Relaxed structures from a DFT study of the fcc Ir(111) / 6.9 O atoms per nm² / fcc Ir(111) junction

They can include metastable forms and reference structures, such as a clean host or a free molecule. Learned potentials proposed many of the starting structures, and made any amorphous part.

The stack (Ir88O4), relaxed in r2SCAN under constraints:
92
Lattice="8.1564 0 0 -4.0782 7.0637 0 0 0 34" pbc="T T F"
Ir 0 1.57 6.5
Ir 2.719 1.57 6.5
Ir 5.438 1.57 6.5
Ir -1.359 3.924 6.5
Ir 1.359 3.924 6.5
Ir 4.078 3.924 6.5
Ir -2.719 6.279 6.5
Ir 0 6.279 6.5
Ir 2.719 6.279 6.5
Ir 1.359 0.785 8.72
Ir 4.078 0.785 8.72
Ir 6.797 0.785 8.72
Ir 0 3.139 8.72
Ir 2.719 3.139 8.72
Ir 5.438 3.139 8.72
Ir -1.359 5.494 8.72
Ir 1.359 5.494 8.72
Ir 4.078 5.494 8.72
Ir 5.447 0.016 10.922
Ir 1.361 2.332 10.91
Ir 6.785 2.339 10.923
Ir 4.074 2.354 10.941
Ir -2.711 4.713 10.941
Ir 0.005 4.706 10.896
Ir 2.739 4.717 10.911
Ir -4.068 7.056 10.899
Ir -1.361 7.053 10.94
Ir -1.277 3.895 13.039
Ir 0.066 6.222 13.039
Ir -0.009 1.556 13.145
Ir 1.411 3.895 13.065
Ir 2.727 6.293 13.145
Ir 2.705 1.559 13.165
Ir 5.434 1.574 13.236
Ir 4.079 3.941 13.171
Ir -2.7 6.268 13.258
O -1.069 3.83 15.023
O 0.24 6.064 15.024
Ir 2.706 3.135 15.298
Ir 1.163 0.808 15.413
Ir 3.967 5.654 15.411
Ir 6.682 0.851 15.484
Ir 4.046 0.893 15.553
Ir 5.319 3.112 15.557
Ir -1.577 5.628 15.673
O 0.886 2.7 15.946
O 2.198 4.935 15.946
Ir 7.927 0.127 17.732
Ir 3.827 2.497 17.712
Ir 2.499 0.141 17.803
Ir 5.211 0.15 17.822
Ir 6.549 2.47 17.822
Ir 5.204 4.826 17.798
Ir 1.056 2.549 17.927
Ir -0.286 4.871 17.906
Ir 2.398 4.87 17.929
Ir -0.243 1.687 20.042
Ir 2.485 1.713 20.023
Ir -1.614 4.047 20.048
Ir 3.835 4.052 20.022
Ir -2.956 6.414 20.015
Ir 2.494 6.428 20.041
Ir 5.19 1.711 20.059
Ir 1.118 4.062 20.074
Ir -0.236 6.434 20.05
Ir 1.128 0.913 22.269
Ir 3.844 0.914 22.258
Ir 6.561 0.917 22.272
Ir -0.24 3.266 22.274
Ir 2.485 3.272 22.285
Ir 5.206 3.271 22.258
Ir -1.597 5.628 22.272
Ir 1.126 5.632 22.274
Ir 3.85 5.626 22.27
Ir 2.479 0.133 24.47
Ir 5.198 0.133 24.47
Ir 7.917 0.133 24.47
Ir 1.12 2.488 24.47
Ir 3.839 2.488 24.47
Ir 6.557 2.488 24.47
Ir -0.24 4.843 24.47
Ir 2.479 4.843 24.47
Ir 5.198 4.843 24.47
Ir -0.24 1.703 26.69
Ir 2.479 1.703 26.69
Ir 5.198 1.703 26.69
Ir -1.599 4.058 26.69
Ir 1.12 4.058 26.69
Ir 3.839 4.058 26.69
Ir -2.958 6.412 26.69
Ir -0.24 6.412 26.69
Ir 2.479 6.412 26.69

The stack (Ir88O4), relaxed in r2SCAN under constraints:
92
Lattice="8.1564 0 0 -4.0782 7.0637 0 0 0 34" pbc="T T F"
Ir 0 1.57 6.5
Ir 2.719 1.57 6.5
Ir 5.438 1.57 6.5
Ir -1.359 3.924 6.5
Ir 1.359 3.924 6.5
Ir 4.078 3.924 6.5
Ir -2.719 6.279 6.5
Ir 0 6.279 6.5
Ir 2.719 6.279 6.5
Ir 1.359 0.785 8.72
Ir 4.078 0.785 8.72
Ir 6.797 0.785 8.72
Ir 0 3.139 8.72
Ir 2.719 3.139 8.72
Ir 5.438 3.139 8.72
Ir -1.359 5.494 8.72
Ir 1.359 5.494 8.72
Ir 4.078 5.494 8.72
Ir 0.008 0.001 10.911
Ir 2.712 0.001 10.918
Ir 5.436 0 10.927
Ir 1.359 2.342 10.922
Ir 4.08 2.35 10.932
Ir 6.794 2.353 10.933
Ir -2.718 4.719 10.912
Ir -0.003 4.72 10.908
Ir 2.722 4.722 10.907
Ir -1.37 3.935 13.135
Ir 1.366 3.917 13.097
Ir 4.069 3.942 13.126
Ir -0.02 6.28 13.149
Ir 2.727 6.295 13.137
Ir -0.002 1.541 13.157
Ir 2.715 1.548 13.175
Ir 5.435 1.544 13.178
Ir -2.709 6.278 13.151
Ir 0.016 3.136 15.212
Ir 5.397 3.157 15.238
Ir 1.366 5.467 15.225
Ir 2.732 3.163 15.274
Ir 4.072 5.518 15.411
Ir 1.352 0.783 15.482
Ir 4.085 0.766 15.498
Ir 6.795 0.794 15.527
Ir -1.378 5.469 15.543
O 0.148 3.206 17.165
O 2.759 3.229 17.198
O 5.197 3.167 17.194
O 1.381 5.223 17.18
Ir 5.455 1.347 17.841
Ir -2.724 6.272 17.802
Ir 0.014 1.406 17.864
Ir 2.688 1.475 17.872
Ir 2.895 6.185 17.89
Ir -0.126 6.287 17.884
Ir -1.414 4.094 17.971
Ir 6.779 2.339 20.048
Ir 1.364 2.343 20.069
Ir 4.061 2.328 20.064
Ir 0.006 4.665 20.092
Ir 2.72 4.661 20.107
Ir 5.395 4.665 20.09
Ir -1.373 7.035 20.067
Ir 1.358 6.994 20.058
Ir 4.08 7.005 20.067
Ir 1.353 0.749 22.305
Ir 4.069 0.739 22.298
Ir 6.791 0.742 22.298
Ir -0.009 3.107 22.285
Ir 2.712 3.094 22.292
Ir 5.429 3.105 22.289
Ir -1.373 5.46 22.309
Ir 1.362 5.452 22.307
Ir 4.064 5.461 22.316
Ir -0.007 1.531 24.498
Ir 2.712 1.531 24.498
Ir 5.43 1.531 24.498
Ir -1.367 3.885 24.498
Ir 1.352 3.885 24.498
Ir 4.071 3.885 24.498
Ir -2.726 6.24 24.498
Ir -0.007 6.24 24.498
Ir 2.712 6.24 24.498
Ir 1.352 2.316 26.718
Ir 4.071 2.316 26.718
Ir 6.79 2.316 26.718
Ir -0.007 4.67 26.718
Ir 2.712 4.67 26.718
Ir 5.43 4.67 26.718
Ir -1.367 7.025 26.718
Ir 1.352 7.025 26.718
Ir 4.071 7.025 26.718

The stack (Ir88O4), relaxed in r2SCAN under constraints:
92
Lattice="8.1564 0 0 -4.0782 7.0637 0 0 0 34" pbc="T T F"
Ir 0 1.57 6.5
Ir 2.719 1.57 6.5
Ir 5.438 1.57 6.5
Ir -1.359 3.924 6.5
Ir 1.359 3.924 6.5
Ir 4.078 3.924 6.5
Ir -2.719 6.279 6.5
Ir 0 6.279 6.5
Ir 2.719 6.279 6.5
Ir 1.359 0.785 8.72
Ir 4.078 0.785 8.72
Ir 6.797 0.785 8.72
Ir 0 3.139 8.72
Ir 2.719 3.139 8.72
Ir 5.438 3.139 8.72
Ir -1.359 5.494 8.72
Ir 1.359 5.494 8.72
Ir 4.078 5.494 8.72
Ir 5.438 0.003 10.913
Ir 6.798 2.348 10.926
Ir 1.358 2.359 10.929
Ir 4.077 2.361 10.933
Ir -2.709 4.707 10.911
Ir -0.007 4.715 10.902
Ir 2.713 4.714 10.909
Ir -1.358 7.06 10.919
Ir 4.076 7.057 10.92
Ir 5.45 1.598 13.149
Ir -1.351 3.915 13.111
Ir 1.324 3.92 13.128
Ir 4.092 3.919 13.126
Ir -0.01 1.582 13.154
Ir 2.708 1.594 13.17
Ir -2.713 6.249 13.16
Ir 0.009 6.26 13.151
Ir 2.712 6.29 13.151
Ir 2.672 3.348 15.247
Ir 6.775 0.729 15.346
Ir -1.175 5.439 15.328
Ir 3.96 5.542 15.333
Ir 1.385 0.601 15.377
Ir 4.1 0.66 15.354
Ir 1.363 5.527 15.416
O 1.127 2.422 16.024
O -1.311 2.483 16.02
O 5.467 4.478 16.038
O 4.234 2.46 16.053
Ir 0.016 0.021 17.72
Ir 2.726 0.048 17.69
Ir 5.439 0.037 17.736
Ir 2.709 4.724 17.675
Ir 0.003 4.772 17.808
Ir -1.338 2.417 17.944
Ir 1.327 2.411 17.98
Ir 4.103 2.39 18.006
Ir -2.704 4.721 17.993
Ir 1.366 0.798 20.04
Ir 6.802 0.802 20.043
Ir 4.085 0.795 20.061
Ir -0.001 3.196 20.092
Ir 2.717 3.189 20.083
Ir 5.453 3.172 20.121
Ir -1.343 5.549 20.081
Ir 1.378 5.532 20.067
Ir 4.067 5.534 20.069
Ir 0.01 1.605 22.286
Ir 2.725 1.607 22.285
Ir 5.446 1.596 22.296
Ir -1.348 3.976 22.311
Ir 1.369 3.973 22.306
Ir 4.084 3.974 22.31
Ir -2.712 6.318 22.291
Ir 0.017 6.319 22.307
Ir 2.721 6.319 22.3
Ir 0.009 0.039 24.498
Ir 2.728 0.039 24.498
Ir 5.446 0.039 24.498
Ir -1.351 2.393 24.498
Ir 1.368 2.393 24.498
Ir 4.087 2.393 24.498
Ir -2.71 4.748 24.498
Ir 0.009 4.748 24.498
Ir 2.728 4.748 24.498
Ir 1.368 0.823 26.718
Ir 4.087 0.823 26.718
Ir 6.806 0.823 26.718
Ir 0.009 3.178 26.718
Ir 2.728 3.178 26.718
Ir 5.446 3.178 26.718
Ir -1.351 5.533 26.718
Ir 1.368 5.533 26.718
Ir 4.087 5.533 26.718

The stack (Ir87O4), relaxed in r2SCAN under constraints:
91
Lattice="8.1564 0 0 -4.0782 7.0637 0 0 0 34" pbc="T T F"
Ir 0 1.57 6.5
Ir 2.719 1.57 6.5
Ir 5.438 1.57 6.5
Ir -1.359 3.924 6.5
Ir 1.359 3.924 6.5
Ir 4.078 3.924 6.5
Ir -2.719 6.279 6.5
Ir 0 6.279 6.5
Ir 2.719 6.279 6.5
Ir 1.359 0.785 8.72
Ir 4.078 0.785 8.72
Ir 6.797 0.785 8.72
Ir 0 3.139 8.72
Ir 2.719 3.139 8.72
Ir 5.438 3.139 8.72
Ir -1.359 5.494 8.72
Ir 1.359 5.494 8.72
Ir 4.078 5.494 8.72
Ir 0 0 10.949
Ir 2.716 0.002 10.919
Ir 5.434 0.001 10.949
Ir 1.357 2.357 10.915
Ir 4.077 2.356 10.914
Ir 6.795 2.353 10.892
Ir -0.002 4.704 10.916
Ir 2.717 4.702 10.906
Ir 5.438 4.705 10.916
Ir -0.001 1.572 13.136
Ir 5.434 1.57 13.135
Ir -1.362 3.915 13.119
Ir -2.715 6.274 13.147
Ir -0.008 6.274 13.148
Ir 2.716 1.569 13.153
Ir 1.367 3.926 13.154
Ir 4.067 3.925 13.153
Ir 2.716 6.276 13.15
Ir -1.364 5.351 15.331
Ir 6.794 0.782 15.385
Ir 1.244 0.855 15.373
Ir 4.186 0.856 15.373
Ir 0.009 3.181 15.366
Ir 2.716 3.166 15.447
Ir 5.425 3.18 15.364
Ir 1.356 5.488 15.385
Ir 4.076 5.487 15.386
O -1.363 7.02 16.328
Ir 5.515 0.046 17.537
Ir 8.07 0.048 17.537
Ir 6.792 2.314 17.526
Ir 1.357 2.431 17.646
Ir 4.075 2.432 17.645
Ir 2.718 4.695 17.641
O -1.364 4.129 18.073
O -2.64 6.176 18.129
O -0.088 6.174 18.128
Ir 0.023 1.602 19.832
Ir 5.406 1.6 19.832
Ir 2.713 6.276 19.839
Ir 2.715 1.62 19.871
Ir 1.38 3.924 19.881
Ir 4.05 3.926 19.879
Ir -1.363 3.973 19.983
Ir -2.702 6.285 20.015
Ir -0.025 6.285 20.014
Ir 1.347 0.818 22.12
Ir 4.084 0.819 22.12
Ir 6.793 0.805 22.094
Ir -0.003 3.15 22.117
Ir 5.432 3.15 22.116
Ir 2.714 3.162 22.146
Ir -1.364 5.509 22.142
Ir 1.369 5.52 22.124
Ir 4.062 5.518 22.124
Ir -0.005 0.021 24.329
Ir 2.713 0.021 24.329
Ir 5.432 0.021 24.329
Ir -1.365 2.376 24.329
Ir 1.354 2.376 24.329
Ir 4.073 2.376 24.329
Ir -2.724 4.73 24.329
Ir -0.005 4.73 24.329
Ir 2.713 4.73 24.329
Ir -0.005 1.591 26.549
Ir 2.713 1.591 26.549
Ir 5.432 1.591 26.549
Ir -1.365 3.945 26.549
Ir 1.354 3.945 26.549
Ir 4.073 3.945 26.549
Ir -2.724 6.3 26.549
Ir -0.005 6.3 26.549
Ir 2.713 6.3 26.549

One of the parted halves (Ir36O), relaxed in r2SCAN with the first 18 atoms held:
37
Lattice="8.1564 0 0 -4.0782 7.0637 0 0 0 34" pbc="T T F"
Ir 1.357 2.353 24.493
Ir 4.075 2.353 24.493
Ir 6.794 2.353 24.493
Ir -0.003 4.708 24.493
Ir 2.716 4.708 24.493
Ir 5.435 4.708 24.493
Ir -1.362 7.062 24.493
Ir 1.357 7.062 24.493
Ir 4.075 7.062 24.493
Ir -0.003 1.568 26.713
Ir 2.716 1.568 26.713
Ir 5.435 1.568 26.713
Ir -1.362 3.923 26.713
Ir 1.357 3.923 26.713
Ir 4.075 3.923 26.713
Ir -2.722 6.277 26.713
Ir -0.003 6.277 26.713
Ir 2.716 6.277 26.713
O 5.44 0 18.831
Ir 0.032 1.587 20.131
Ir 2.688 1.589 20.133
Ir 5.436 1.624 20.06
Ir -1.352 3.917 20.14
Ir 1.361 3.887 20.133
Ir 4.073 3.92 20.142
Ir 2.766 6.249 20.06
Ir -2.719 6.287 20.141
Ir -0.047 6.251 20.056
Ir 1.361 0.782 22.314
Ir 4.083 0.782 22.317
Ir 6.793 0.783 22.318
Ir -0.001 3.141 22.313
Ir 2.719 3.139 22.314
Ir 5.438 3.128 22.3
Ir -1.349 5.499 22.299
Ir 1.36 5.498 22.317
Ir 4.069 5.499 22.3

One of the parted halves (Ir36O2), relaxed in r2SCAN with the first 18 atoms held:
38
Lattice="8.1564 0 0 -4.0782 7.0637 0 0 0 34" pbc="T T F"
Ir 1.357 2.353 24.493
Ir 4.075 2.353 24.493
Ir 6.794 2.353 24.493
Ir -0.003 4.708 24.493
Ir 2.716 4.708 24.493
Ir 5.435 4.708 24.493
Ir -1.362 7.062 24.493
Ir 1.357 7.062 24.493
Ir 4.075 7.062 24.493
Ir -0.003 1.568 26.713
Ir 2.716 1.568 26.713
Ir 5.435 1.568 26.713
Ir -1.362 3.923 26.713
Ir 1.357 3.923 26.713
Ir 4.075 3.923 26.713
Ir -2.722 6.277 26.713
Ir -0.003 6.277 26.713
Ir 2.716 6.277 26.713
O 2.647 0.034 18.806
O 5.502 0.029 18.819
Ir -0.011 6.201 20.003
Ir -0.003 1.61 20.134
Ir 2.698 1.627 20.058
Ir 5.451 1.631 20.058
Ir -1.351 3.876 20.139
Ir 1.35 3.881 20.141
Ir -2.774 6.271 20.074
Ir 2.774 6.265 20.07
Ir 4.076 3.923 20.15
Ir 1.361 0.784 22.326
Ir 4.076 0.788 22.329
Ir 6.795 0.785 22.325
Ir -0.002 3.141 22.325
Ir 2.715 3.13 22.302
Ir 5.437 3.133 22.303
Ir -1.354 5.505 22.301
Ir 1.352 5.506 22.3
Ir 4.076 5.506 22.291

One of the parted halves (Ir53O3), relaxed in r2SCAN with the first 18 atoms held:
56
Lattice="8.1564 0 0 -4.0782 7.0637 0 0 0 34" pbc="T T F"
Ir 0 1.57 6.5
Ir 2.719 1.57 6.5
Ir 5.438 1.57 6.5
Ir -1.359 3.924 6.5
Ir 1.359 3.924 6.5
Ir 4.078 3.924 6.5
Ir -2.719 6.279 6.5
Ir 0 6.279 6.5
Ir 2.719 6.279 6.5
Ir 1.359 0.785 8.72
Ir 4.078 0.785 8.72
Ir 6.797 0.785 8.72
Ir 0 3.139 8.72
Ir 2.719 3.139 8.72
Ir 5.438 3.139 8.72
Ir -1.359 5.494 8.72
Ir 1.359 5.494 8.72
Ir 4.078 5.494 8.72
Ir 2.714 0.004 10.918
Ir 5.439 0.003 10.918
Ir 8.155 0 10.909
Ir 1.36 2.35 10.918
Ir 6.794 2.349 10.918
Ir 4.077 2.354 10.917
Ir -0.001 4.709 10.936
Ir 2.722 4.709 10.918
Ir 5.431 4.71 10.918
Ir -1.357 3.926 13.14
Ir 1.352 3.927 13.141
Ir -0.001 6.271 13.141
Ir -0.002 1.563 13.152
Ir 2.714 1.567 13.159
Ir 5.439 1.567 13.161
Ir 4.077 3.927 13.16
Ir -2.726 6.281 13.152
Ir 2.722 6.281 13.151
Ir 4.075 0.808 15.35
Ir -0.006 3.124 15.344
Ir 2.737 3.126 15.35
Ir 5.416 3.127 15.347
Ir -1.376 5.498 15.344
Ir 1.37 5.5 15.346
Ir 1.396 0.806 15.372
Ir 6.758 0.803 15.376
Ir 4.075 5.452 15.376
Ir -0.003 4.707 17.448
Ir 8.155 0 17.509
Ir -1.31 2.33 17.579
Ir 1.306 2.33 17.577
Ir -2.716 4.765 17.579
Ir 2.71 4.763 17.578
Ir -1.408 7.03 17.578
Ir 1.401 7.031 17.579
O 4.076 0.619 18.689
O 2.573 3.223 18.69
O 5.577 3.22 18.688

One of the parted halves (Ir36O), relaxed in r2SCAN with the first 18 atoms held:
37
Lattice="8.1564 0 0 -4.0782 7.0637 0 0 0 34" pbc="T T F"
Ir 1.357 2.353 24.493
Ir 4.075 2.353 24.493
Ir 6.794 2.353 24.493
Ir -0.003 4.708 24.493
Ir 2.716 4.708 24.493
Ir 5.435 4.708 24.493
Ir -1.362 7.062 24.493
Ir 1.357 7.062 24.493
Ir 4.075 7.062 24.493
Ir -0.003 1.568 26.713
Ir 2.716 1.568 26.713
Ir 5.435 1.568 26.713
Ir -1.362 3.923 26.713
Ir 1.357 3.923 26.713
Ir 4.075 3.923 26.713
Ir -2.722 6.277 26.713
Ir -0.003 6.277 26.713
Ir 2.716 6.277 26.713
O 4.078 2.351 18.83
Ir 2.671 1.538 20.056
Ir 5.483 1.537 20.061
Ir -0.001 1.574 20.14
Ir -1.328 3.938 20.132
Ir 1.327 3.94 20.133
Ir 4.077 3.974 20.061
Ir 0.001 6.237 20.133
Ir -2.713 6.27 20.141
Ir 2.712 6.27 20.143
Ir 1.368 0.788 22.299
Ir 4.078 0.787 22.317
Ir 6.787 0.788 22.3
Ir 0 3.135 22.314
Ir 2.722 3.135 22.317
Ir 5.433 3.135 22.318
Ir -1.361 5.493 22.314
Ir 1.359 5.492 22.314
Ir 4.077 5.481 22.3

One of the parted halves (Ir53O2), relaxed in r2SCAN with the first 18 atoms held:
55
Lattice="8.1564 0 0 -4.0782 7.0637 0 0 0 34" pbc="T T F"
Ir 0 1.57 6.5
Ir 2.719 1.57 6.5
Ir 5.438 1.57 6.5
Ir -1.359 3.924 6.5
Ir 1.359 3.924 6.5
Ir 4.078 3.924 6.5
Ir -2.719 6.279 6.5
Ir 0 6.279 6.5
Ir 2.719 6.279 6.5
Ir 1.359 0.785 8.72
Ir 4.078 0.785 8.72
Ir 6.797 0.785 8.72
Ir 0 3.139 8.72
Ir 2.719 3.139 8.72
Ir 5.438 3.139 8.72
Ir -1.359 5.494 8.72
Ir 1.359 5.494 8.72
Ir 4.078 5.494 8.72
Ir 2.713 0.003 10.922
Ir 5.438 0.003 10.922
Ir 8.154 0.002 10.917
Ir 6.793 2.349 10.909
Ir 1.357 2.351 10.909
Ir 4.075 2.355 10.92
Ir -0.003 4.708 10.94
Ir 2.719 4.706 10.919
Ir 5.431 4.707 10.919
Ir -0.005 1.563 13.14
Ir -1.359 3.923 13.146
Ir 1.347 3.923 13.146
Ir 2.713 1.563 13.154
Ir 5.433 1.564 13.154
Ir 4.074 3.925 13.164
Ir -2.728 6.274 13.155
Ir -0.004 6.279 13.152
Ir 2.718 6.274 13.154
Ir 2.73 3.121 15.349
Ir 5.415 3.122 15.346
Ir -1.382 5.483 15.334
Ir 1.365 5.483 15.333
Ir 1.374 0.81 15.354
Ir 4.07 0.822 15.398
Ir 6.77 0.806 15.355
Ir -0.009 3.127 15.356
Ir 4.07 5.442 15.401
Ir 8.149 0.008 17.52
Ir -0.009 4.752 17.478
Ir -1.376 7.012 17.481
Ir 1.359 7.013 17.48
Ir 1.315 2.3 17.581
Ir 6.826 2.299 17.584
Ir -2.706 4.771 17.598
Ir 2.69 4.772 17.598
O 2.596 3.213 18.678
O 5.543 3.21 18.677

One of the parted halves (Ir36O2), relaxed in r2SCAN with the first 18 atoms held:
38
Lattice="8.1564 0 0 -4.0782 7.0637 0 0 0 34" pbc="T T F"
Ir 1.357 2.353 24.493
Ir 4.075 2.353 24.493
Ir 6.794 2.353 24.493
Ir -0.003 4.708 24.493
Ir 2.716 4.708 24.493
Ir 5.435 4.708 24.493
Ir -1.362 7.062 24.493
Ir 1.357 7.062 24.493
Ir 4.075 7.062 24.493
Ir -0.003 1.568 26.713
Ir 2.716 1.568 26.713
Ir 5.435 1.568 26.713
Ir -1.362 3.923 26.713
Ir 1.357 3.923 26.713
Ir 4.075 3.923 26.713
Ir -2.722 6.277 26.713
Ir -0.003 6.277 26.713
Ir 2.716 6.277 26.713
O 6.785 2.281 18.81
O 0.054 4.756 18.817
Ir -1.434 3.961 20.004
Ir 0.038 1.528 20.058
Ir 5.398 1.53 20.072
Ir 2.713 1.573 20.15
Ir 1.415 3.911 20.059
Ir 4.038 3.959 20.139
Ir -2.765 6.297 20.141
Ir 0.013 6.336 20.07
Ir 2.75 6.26 20.133
Ir 1.348 0.788 22.303
Ir 4.085 0.78 22.29
Ir 6.795 0.79 22.325
Ir 0 3.139 22.329
Ir 2.71 3.145 22.302
Ir 5.448 3.141 22.3
Ir -1.355 5.485 22.3
Ir 1.355 5.495 22.325
Ir 4.076 5.493 22.325

One of the parted halves (Ir45O), relaxed in r2SCAN with the first 18 atoms held:
46
Lattice="8.1564 0 0 -4.0782 7.0637 0 0 0 34" pbc="T T F"
Ir 0 1.57 6.5
Ir 2.719 1.57 6.5
Ir 5.438 1.57 6.5
Ir -1.359 3.924 6.5
Ir 1.359 3.924 6.5
Ir 4.078 3.924 6.5
Ir -2.719 6.279 6.5
Ir 0 6.279 6.5
Ir 2.719 6.279 6.5
Ir 1.359 0.785 8.72
Ir 4.078 0.785 8.72
Ir 6.797 0.785 8.72
Ir 0 3.139 8.72
Ir 2.719 3.139 8.72
Ir 5.438 3.139 8.72
Ir -1.359 5.494 8.72
Ir 1.359 5.494 8.72
Ir 4.078 5.494 8.72
Ir 0 0 10.923
Ir -1.357 2.358 10.936
Ir 1.357 2.358 10.935
Ir 4.077 2.354 10.927
Ir -2.714 4.709 10.936
Ir 0 4.709 10.888
Ir 2.713 4.709 10.936
Ir -1.357 7.059 10.935
Ir 1.357 7.059 10.936
Ir -0.001 1.573 13.147
Ir 2.723 1.572 13.133
Ir 5.431 1.572 13.134
Ir 4.077 3.917 13.134
Ir -2.716 6.276 13.147
Ir 2.715 6.276 13.145
Ir -1.372 3.917 13.152
Ir 1.369 3.917 13.154
Ir -0.002 6.29 13.154
Ir 1.324 0.764 15.316
Ir 6.825 0.764 15.314
Ir -0.003 3.137 15.305
Ir -1.363 5.492 15.305
Ir 1.354 5.491 15.305
Ir 4.074 5.529 15.314
Ir 4.076 0.731 15.39
Ir 2.671 3.164 15.39
Ir 5.475 3.161 15.39
O 4.073 2.351 16.625

One of the parted halves (Ir44O3), relaxed in r2SCAN with the first 18 atoms held:
47
Lattice="8.1564 0 0 -4.0782 7.0637 0 0 0 34" pbc="T T F"
Ir 1.357 2.353 24.493
Ir 4.075 2.353 24.493
Ir 6.794 2.353 24.493
Ir -0.003 4.708 24.493
Ir 2.716 4.708 24.493
Ir 5.435 4.708 24.493
Ir -1.362 7.062 24.493
Ir 1.357 7.062 24.493
Ir 4.075 7.062 24.493
Ir -0.003 1.568 26.713
Ir 2.716 1.568 26.713
Ir 5.435 1.568 26.713
Ir -1.362 3.923 26.713
Ir 1.357 3.923 26.713
Ir 4.075 3.923 26.713
Ir -2.722 6.277 26.713
Ir -0.003 6.277 26.713
Ir 2.716 6.277 26.713
O 4.081 0.642 16.782
O 2.594 3.216 16.777
O 5.552 3.205 16.798
Ir -1.29 2.313 17.841
Ir 1.297 2.317 17.844
Ir -2.722 4.79 17.842
Ir 2.717 4.786 17.842
Ir -1.425 7.029 17.844
Ir 1.427 7.024 17.842
Ir 8.155 0 17.948
Ir -0.001 4.709 17.957
Ir -0.002 1.575 20.079
Ir 2.725 1.575 20.053
Ir 5.428 1.575 20.056
Ir -1.384 3.911 20.08
Ir 1.377 3.911 20.084
Ir 4.077 3.915 20.055
Ir -2.716 6.276 20.079
Ir -0.003 6.303 20.083
Ir 2.714 6.277 20.077
Ir 1.356 0.784 22.319
Ir 4.076 0.792 22.27
Ir 6.796 0.785 22.319
Ir -0.003 3.128 22.275
Ir 2.723 3.135 22.271
Ir 5.429 3.136 22.273
Ir -1.371 5.498 22.275
Ir 1.367 5.499 22.275
Ir 4.077 5.495 22.319
